Relaxed structures from a DFT study of Zr on Bi's site in BiSbTe3 (P2/m)

They can include metastable forms and reference structures, such as a clean host or a free molecule. Learned potentials proposed many of the starting structures, and made any amorphous part.

A periodic cell (Bi9Sb10Te30Zr, charge +1), relaxed in r2SCAN+rVV10:
50
Lattice="-7.5259 8.6777 0.0044 5.0161 4.3389 10.3884 2.5098 8.6777 -10.3928" pbc="T T T"
Sb 1.287 10.843 -8.379
Bi -2.522 13.035 -8.367
Te 3.823 10.702 -6.751
Te -3.742 15.342 -6.793
Te 0.088 8.665 -6.694
Te 0.096 13.001 -6.707
Te -1.204 6.508 -3.761
Te -1.212 10.844 -3.765
Te 2.434 8.673 -3.699
Te -5.108 13.029 -3.686
Te 2.451 13.015 -3.698
Te -1.197 15.157 -3.73
Bi -2.486 8.669 -2.055
Sb 1.243 6.499 -1.973
Sb -6.286 10.845 -2.039
Sb 1.233 10.81 -1.994
Bi -2.489 13.025 -2.036
Bi 4.993 12.979 -2.046
Sb 1.253 15.165 -1.951
Bi -2.508 17.333 -2.012
Te 0.005 4.345 0.01
Te -0.004 8.684 -0.003
Te 3.759 10.856 0.004
Te 0 12.999 0.013
Te -3.763 15.172 0.017
Te 3.776 15.192 0.019
Te 0.008 17.355 0
Te -3.838 6.597 0.067
Te -7.416 8.666 0.092
Te -3.812 10.751 0.087
Zr -5.024 8.681 1.843
Bi 2.512 4.332 2.044
Sb -1.249 6.483 1.972
Bi 2.479 8.681 2.036
Sb -1.237 10.876 1.999
Sb 6.269 10.859 1.989
Bi 2.493 13.041 2.044
Sb -1.236 15.203 2.005
Te -2.615 8.674 3.525
Te 1.181 6.497 3.747
Te 5.101 8.682 3.682
Te -2.421 13.012 3.707
Te 1.181 10.839 3.76
Te 1.212 15.215 3.767
Te 3.802 6.521 6.631
Te -3.707 10.827 6.638
Te -0.103 8.668 6.703
Te -0.088 13.036 6.679
Bi 2.537 8.657 8.347
Sb -1.272 10.815 8.363

A periodic cell (Bi19Sb20Te60Zr, charge +1), relaxed in r2SCAN+rVV10:
100
Lattice="10.0357 4.3389 -10.3972 -2.5098 13.0166 10.3928 12.5419 4.3389 10.384" pbc="T T T"
Te 11.317 6.336 -6.796
Te 7.588 4.331 -6.693
Te 9.966 4.334 -3.686
Te 6.325 6.48 -3.739
Te 13.87 6.512 -3.749
Te 9.968 8.653 -3.684
Bi 5.044 4.352 -2.032
Sb 8.783 6.503 -1.985
Sb 16.277 6.486 -1.983
Bi 12.55 8.664 -2.015
Sb 8.754 10.828 -1.978
Te 7.514 4.327 0.022
Te 3.757 6.491 0.021
Te 11.283 6.505 0.005
Te 7.521 8.673 0.007
Te 15.051 8.681 0.01
Te 18.824 10.848 0.013
Te 11.283 10.856 0.004
Te 7.519 13.008 -0.008
Te 15.047 13.03 0.012
Te 3.697 2.058 0.092
Te 11.219 15.291 0.078
Te 7.647 17.353 0.082
Zr 10.016 17.348 1.828
Bi 2.502 4.328 2.041
Bi 10.02 4.336 2.042
Sb 6.282 6.509 2.009
Sb 13.809 6.509 2.001
Bi 2.496 8.67 2.047
Bi 10.018 8.677 2.038
Bi 17.539 8.672 2.036
Sb 6.28 10.848 1.997
Sb 13.805 10.839 2.006
Sb 21.337 10.836 1.998
Bi 10.021 13.014 2.027
Bi 17.545 13.014 2.04
Sb 6.276 15.192 1.994
Sb 13.793 15.175 1.999
Te 12.401 17.354 3.521
Te 8.806 15.348 3.59
Te 5.086 4.346 3.704
Te 5.084 8.687 3.702
Te 12.606 8.678 3.696
Te 5.085 13.035 3.683
Te 12.603 13.015 3.695
Te 20.139 12.999 3.685
Te 16.211 15.187 3.747
Te 1.186 6.492 3.762
Te 8.716 6.516 3.764
Te 16.232 6.505 3.758
Te 16.231 10.845 3.762
Te 8.714 10.863 3.754
Te 11.362 6.505 6.644
Te 3.831 10.848 6.639
Te 11.355 10.844 6.643
Te 3.828 15.174 6.641
Te 11.354 15.184 6.634
Te 18.871 15.164 6.635
Te 7.473 4.343 6.723
Te 3.829 6.517 6.659
Te -0.077 8.67 6.714
Te 7.46 8.676 6.716
Te 14.979 8.666 6.708
Te 7.464 13.023 6.703
Te 14.975 13.003 6.706
Te 14.963 17.351 6.698
Bi 2.534 13.013 8.332
Bi 10.023 4.335 8.358
Sb 6.271 6.521 8.43
Sb 13.78 6.518 8.357
Bi 2.533 8.659 8.354
Bi 10.047 8.691 8.374
Sb -1.278 10.827 8.37
Sb 6.274 10.861 8.406
Sb 13.77 10.854 8.416
Bi 10.047 13.022 8.362
Bi 17.558 13.018 8.371
Sb 6.269 15.177 8.408
Sb 13.773 15.182 8.39
Bi 10.042 17.349 8.358
Bi 17.555 17.338 8.362
Te 12.54 8.671 10.399
Te 8.775 10.845 10.396
Te 5.009 13.017 10.395
Te 12.539 13.01 10.4
Te 8.774 15.185 10.397
Te 16.297 15.178 10.39
Te 12.538 17.352 10.393
Te 16.312 19.521 10.398
Sb 11.301 10.845 12.387
Bi 7.503 13.014 12.421
Sb 3.764 15.192 12.387
Sb 11.292 15.179 12.403
Bi 15.028 17.35 12.424
Te 10.09 13.014 14.087
Te 6.18 15.184 14.142
Te 10.096 17.355 14.088
Te 13.725 15.183 14.151
Te 8.845 15.176 17.035
Te 12.473 17.347 17.07

A periodic cell (Bi9Sb10Te30Zr, charge +1), relaxed in HSE06:
50
Lattice="-7.5259 8.6777 0.0044 5.0161 4.3389 10.3884 2.5098 8.6777 -10.3928" pbc="T T T"
Sb 1.3 10.844 -8.385
Bi -2.522 13.048 -8.376
Te -3.736 15.366 -6.837
Te 0.096 8.663 -6.731
Te 0.099 12.997 -6.739
Te -1.2 6.511 -3.721
Te 2.426 8.672 -3.663
Te -1.201 10.838 -3.725
Te 2.448 13.021 -3.654
Te -1.193 15.145 -3.68
Te -5.12 13.015 -3.647
Sb 1.246 6.496 -1.967
Bi -2.485 8.666 -2.046
Sb -6.281 10.838 -2.031
Sb 1.238 10.801 -1.985
Bi -2.487 13.021 -2.027
Bi 4.983 12.977 -2.033
Bi -2.512 17.329 -1.995
Sb 1.256 15.167 -1.935
Te -0.003 4.35 0.009
Te -0.004 8.685 -0.007
Te 3.766 10.852 -0.001
Te 0 12.999 0.009
Te -3.765 15.17 0.015
Te 3.771 15.193 0.023
Te 0.011 17.349 -0.003
Te -3.844 6.613 0.078
Te -7.404 8.668 0.097
Te -3.819 10.734 0.096
Zr -5.032 8.682 1.799
Bi 2.506 4.322 2.03
Sb -1.26 6.49 1.976
Bi 2.48 8.687 2.026
Sb -1.247 10.878 2.003
Sb 6.281 10.871 1.987
Bi 2.493 13.043 2.028
Sb -1.238 15.209 2
Te -2.64 8.68 3.472
Te 1.318 2.001 3.593
Te 1.179 6.5 3.703
Te 5.108 8.686 3.65
Te 1.179 10.849 3.723
Te -2.421 13.013 3.671
Te 1.203 15.209 3.724
Te 3.812 6.527 6.672
Te -0.1 8.672 6.75
Te -3.703 10.825 6.678
Te -0.091 13.039 6.705
Bi 2.543 8.651 8.358
Sb -1.271 10.816 8.364

A periodic cell (Bi9Sb10Te30Zr, net moment 1 μB), relaxed in HSE06:
50
Lattice="-7.5259 8.6777 0.0044 5.0161 4.3389 10.3884 2.5098 8.6777 -10.3928" pbc="T T T"
Sb 1.301 10.843 -8.396
Bi -2.513 13.043 -8.386
Te 0.113 12.986 -6.761
Te -3.705 15.361 -6.834
Te 0.095 8.655 -6.735
Te -1.192 6.503 -3.717
Te -1.184 10.837 -3.722
Te -1.18 15.15 -3.674
Te 2.443 8.682 -3.649
Te -5.108 13.022 -3.633
Te 2.458 13.029 -3.645
Bi -2.475 8.666 -2.057
Sb 1.256 6.488 -1.96
Sb -6.276 10.823 -2.012
Sb 1.261 10.802 -1.973
Bi -2.472 13.02 -2.034
Bi 4.981 12.985 -2.035
Bi -2.503 17.336 -1.989
Sb 1.252 15.168 -1.906
Te 0.001 4.338 -0.002
Te -0.003 8.684 -0.011
Te 3.774 10.845 0.011
Te 0.004 12.995 0.017
Te -3.764 15.162 0.015
Te 3.783 15.189 0.031
Te 0.017 17.346 0.003
Te -3.83 6.61 0.064
Te -7.389 8.671 0.087
Te -3.827 10.723 0.08
Zr -5.021 8.672 1.804
Sb -1.246 6.471 1.936
Bi 2.514 4.315 2.021
Bi 2.474 8.679 2.016
Sb -1.259 10.862 2.008
Sb 6.285 10.874 1.997
Bi 2.491 13.034 2.024
Sb -1.234 15.208 1.993
Te -2.643 8.644 3.464
Te 1.326 1.998 3.583
Te 5.111 8.685 3.636
Te 1.179 6.49 3.687
Te 1.17 10.84 3.713
Te -2.42 13.005 3.668
Te 1.216 15.213 3.716
Te 3.8 6.519 6.679
Te -3.707 10.82 6.684
Te -0.095 13.036 6.718
Te -0.116 8.678 6.766
Bi 2.533 8.659 8.351
Sb -1.279 10.815 8.379

A periodic cell (Bi9Sb10Te30Zr, charge +1), relaxed in DD-RSH-CAM:
50
Lattice="-7.5259 8.6777 0.0044 5.0161 4.3389 10.3884 2.5098 8.6777 -10.3928" pbc="T T T"
Sb 1.3 10.842 -8.38
Bi -2.519 13.047 -8.364
Te -3.735 15.371 -6.817
Te 0.097 8.661 -6.707
Te 0.1 12.994 -6.714
Te -1.204 6.513 -3.75
Te -1.208 10.84 -3.755
Te 2.426 8.675 -3.689
Te -5.123 13.019 -3.67
Te 2.445 13.023 -3.68
Te -1.197 15.147 -3.708
Bi -2.489 8.667 -2.058
Sb 1.245 6.499 -1.973
Sb -6.284 10.841 -2.035
Sb 1.237 10.807 -1.993
Bi -2.492 13.019 -2.039
Bi 4.988 12.98 -2.046
Bi -2.511 17.33 -2.009
Sb 1.254 15.168 -1.944
Te -0.001 4.348 0.008
Te -0.005 8.684 -0.005
Te 3.763 10.853 0
Te 0.001 12.998 0.01
Te -3.764 15.169 0.018
Te 3.772 15.193 0.024
Te 0.01 17.35 -0.003
Te -3.846 6.612 0.078
Te -7.406 8.665 0.1
Te -3.816 10.735 0.098
Zr -5.03 8.682 1.816
Bi 2.509 4.322 2.042
Sb -1.258 6.488 1.981
Bi 2.482 8.686 2.039
Sb -1.243 10.877 2.006
Sb 6.278 10.866 1.991
Bi 2.496 13.041 2.041
Sb -1.237 15.205 2.006
Te -2.641 8.679 3.487
Te 1.327 1.996 3.618
Te 1.182 6.498 3.734
Te 5.109 8.684 3.676
Te -2.418 13.01 3.697
Te 1.183 10.847 3.754
Te 1.208 15.209 3.754
Te 3.808 6.527 6.642
Te -3.705 10.825 6.649
Te -0.099 8.672 6.726
Te -0.092 13.041 6.681
Bi 2.538 8.656 8.347
Sb -1.269 10.819 8.36

A periodic cell (Bi9Sb10Te30Zr, net moment 1 μB), relaxed in DD-RSH-CAM:
50
Lattice="-7.5259 8.6777 0.0044 5.0161 4.3389 10.3884 2.5098 8.6777 -10.3928" pbc="T T T"
Sb 1.301 10.839 -8.392
Bi -2.512 13.04 -8.378
Te -3.703 15.362 -6.806
Te 0.093 8.655 -6.709
Te 0.112 12.985 -6.734
Te -1.197 10.839 -3.752
Te -1.198 6.502 -3.747
Te 2.445 8.684 -3.676
Te -5.106 13.025 -3.657
Te 2.459 13.032 -3.669
Te -1.185 15.15 -3.702
Bi -2.477 8.668 -2.065
Sb 1.252 6.491 -1.966
Sb -6.284 10.826 -2.016
Sb 1.255 10.81 -1.982
Bi -2.474 13.02 -2.042
Bi 4.988 12.988 -2.047
Bi -2.498 17.334 -2.003
Sb 1.249 15.169 -1.915
Te 0.007 4.333 -0.004
Te -0.004 8.684 -0.008
Te 3.77 10.848 0.01
Te 0.004 12.995 0.016
Te -3.762 15.161 0.017
Te 3.784 15.191 0.031
Te 0.014 17.349 0.005
Te -3.828 6.601 0.057
Te -7.401 8.667 0.081
Te -3.818 10.732 0.073
Zr -5.022 8.675 1.817
Sb -1.243 6.467 1.938
Bi 2.516 4.318 2.032
Bi 2.475 8.678 2.027
Sb -1.254 10.862 2.006
Sb 6.283 10.869 1.996
Bi 2.491 13.034 2.035
Sb -1.231 15.202 1.999
Te -2.644 8.64 3.488
Te 1.335 1.998 3.618
Te 1.183 6.49 3.722
Te 5.112 8.683 3.663
Te 1.174 10.836 3.747
Te -2.418 13.002 3.697
Te 1.223 15.217 3.751
Te 3.792 6.517 6.651
Te -0.11 8.677 6.739
Te -3.71 10.82 6.656
Te -0.093 13.038 6.694
Bi 2.533 8.66 8.344
Sb -1.28 10.816 8.379
